Relaxed structures from a DFT study of the reaction GeH4(g) → GeH3* + H* (dissociative adsorption) at the two atoms of one dimer (bare Si and bare Si) on clean Si0.75Ge0.25(001)-2×1, strained to the lattice of Si (−1.0%)

They can include metastable forms and reference structures, such as a clean host or a free molecule. Learned potentials proposed many of the starting structures, and made any amorphous part.

A slab (Ge28H36Si85), relaxed in r2SCAN+rVV10 with the first 64 atoms held:
149
Lattice="15.3748 0 0 0 15.3748 0 0 0 25" pbc="T T F"
H 1.922 0.796 6.033
H 5.766 0.796 6.033
H 9.609 0.796 6.033
H 13.453 0.758 6
H 1.922 3.047 6.033
H 5.766 3.047 6.033
H 9.609 3.047 6.033
H 13.453 3.085 6
H 1.922 4.64 6.033
H 5.766 4.64 6.033
H 9.609 4.602 6
H 13.453 4.602 6
H 1.922 6.891 6.033
H 5.766 6.891 6.033
H 9.609 6.929 6
H 13.453 6.929 6
H 1.922 8.446 6
H 5.766 8.483 6.033
H 9.609 8.483 6.033
H 13.453 8.483 6.033
H 5.766 10.735 6.033
H 9.609 10.735 6.033
H 13.453 10.735 6.033
H 1.922 10.773 6
H 1.922 12.327 6.033
H 5.766 12.327 6.033
H 9.609 12.327 6.033
H 13.453 12.327 6.033
H 1.922 14.579 6.033
H 5.766 14.579 6.033
H 9.609 14.579 6.033
H 13.453 14.579 6.033
Si 1.922 1.922 7.009
Si 5.766 1.922 7.009
Si 9.609 1.922 7.009
Ge 13.453 1.922 7.009
Si 1.922 5.766 7.009
Si 5.766 5.766 7.009
Ge 9.609 5.766 7.009
Ge 13.453 5.766 7.009
Ge 1.922 9.609 7.009
Si 5.766 9.609 7.009
Si 9.609 9.609 7.009
Si 13.453 9.609 7.009
Si 1.922 13.453 7.009
Si 5.766 13.453 7.009
Si 9.609 13.453 7.009
Si 13.453 13.453 7.009
Si 0 1.922 8.391
Ge 3.844 1.922 8.391
Si 7.687 1.922 8.391
Si 11.531 1.922 8.391
Ge 0 5.766 8.391
Si 3.844 5.766 8.391
Si 7.687 5.766 8.391
Si 11.531 5.766 8.391
Si 0 9.609 8.391
Si 3.844 9.609 8.391
Si 7.687 9.609 8.391
Si 11.531 9.609 8.391
Ge 0 13.453 8.391
Ge 3.844 13.453 8.391
Si 7.687 13.453 8.391
Si 11.531 13.453 8.391
Si 7.603 3.848 9.739
Si 11.559 3.842 9.737
Si 3.897 7.691 9.749
Si 7.653 11.528 9.741
Si 11.534 11.531 9.736
Si 7.673 0.001 9.76
Ge 11.583 0 9.796
Si 15.356 0.025 9.775
Si 15.32 3.817 9.776
Si 3.842 3.868 9.773
Si 0.024 7.714 9.764
Ge 7.675 7.683 9.796
Ge 11.583 7.687 9.78
Si 3.842 11.509 9.765
Si 15.345 11.506 9.766
Ge 3.907 15.372 9.841
Ge 9.576 3.837 11.045
Si 1.966 7.696 11.045
Si 9.593 11.522 11.022
Si 1.907 0.01 11.079
Si 1.887 3.84 11.055
Si 9.645 7.679 11.115
Si 1.902 11.53 11.057
Si 9.597 15.373 11.082
Si 13.419 3.81 11.204
Si 5.727 3.854 11.197
Si 5.754 7.691 11.222
Ge 13.427 11.53 11.229
Ge 5.747 11.551 11.232
Si 13.506 0.007 11.253
Ge 13.531 7.713 11.265
Si 5.84 15.356 11.261
Si 1.906 1.925 12.4
Si 9.588 1.905 12.428
Si 1.908 5.77 12.377
Si 9.629 5.757 12.433
Si 1.922 9.61 12.396
Si 9.634 9.628 12.387
Si 9.585 13.43 12.365
Si 1.92 13.46 12.391
Si 13.404 1.921 12.636
Si 13.494 13.473 12.649
Ge 5.73 1.938 12.656
Ge 13.459 5.717 12.686
Ge 5.737 5.771 12.664
Ge 5.781 9.581 12.707
Si 13.453 9.63 12.713
Si 5.787 13.473 12.69
Si 3.693 1.827 13.944
Si 11.414 1.834 13.924
Si 0.133 5.646 13.95
Si 3.692 5.872 13.941
Si 11.431 9.482 13.949
Si 0.107 9.734 13.94
Si 7.866 9.725 13.932
Si 0.107 13.335 13.93
Si 7.811 13.331 13.933
Ge 11.449 13.548 13.928
Si 3.746 13.598 13.907
Ge 0.041 2.025 13.964
Ge 7.76 2.05 14.037
Ge 7.813 5.698 13.999
Si 11.428 5.872 13.973
Si 3.714 9.459 13.954
Si 2.82 3.849 14.676
Si 10.573 3.856 14.723
Si 0.966 7.694 14.668
Ge 2.876 11.54 14.731
Si 10.525 11.495 14.685
Si 0.976 15.351 14.699
Si 8.691 15.36 14.68
Si 8.684 7.741 14.862
Si 10.908 0.027 15.408
Si 3.172 7.668 15.41
Si 0.581 11.537 15.427
Si 8.304 11.529 15.416
Ge 3.264 0.004 15.535
Si 0.62 3.871 15.456
Si 10.995 7.692 15.463
Ge 8.315 3.877 15.665
H 8.103 7.814 16.572
H 5.932 9.018 16.557
H 6.031 6.491 16.842
Ge 6.624 7.837 17.203
H 6.877 8.017 18.69
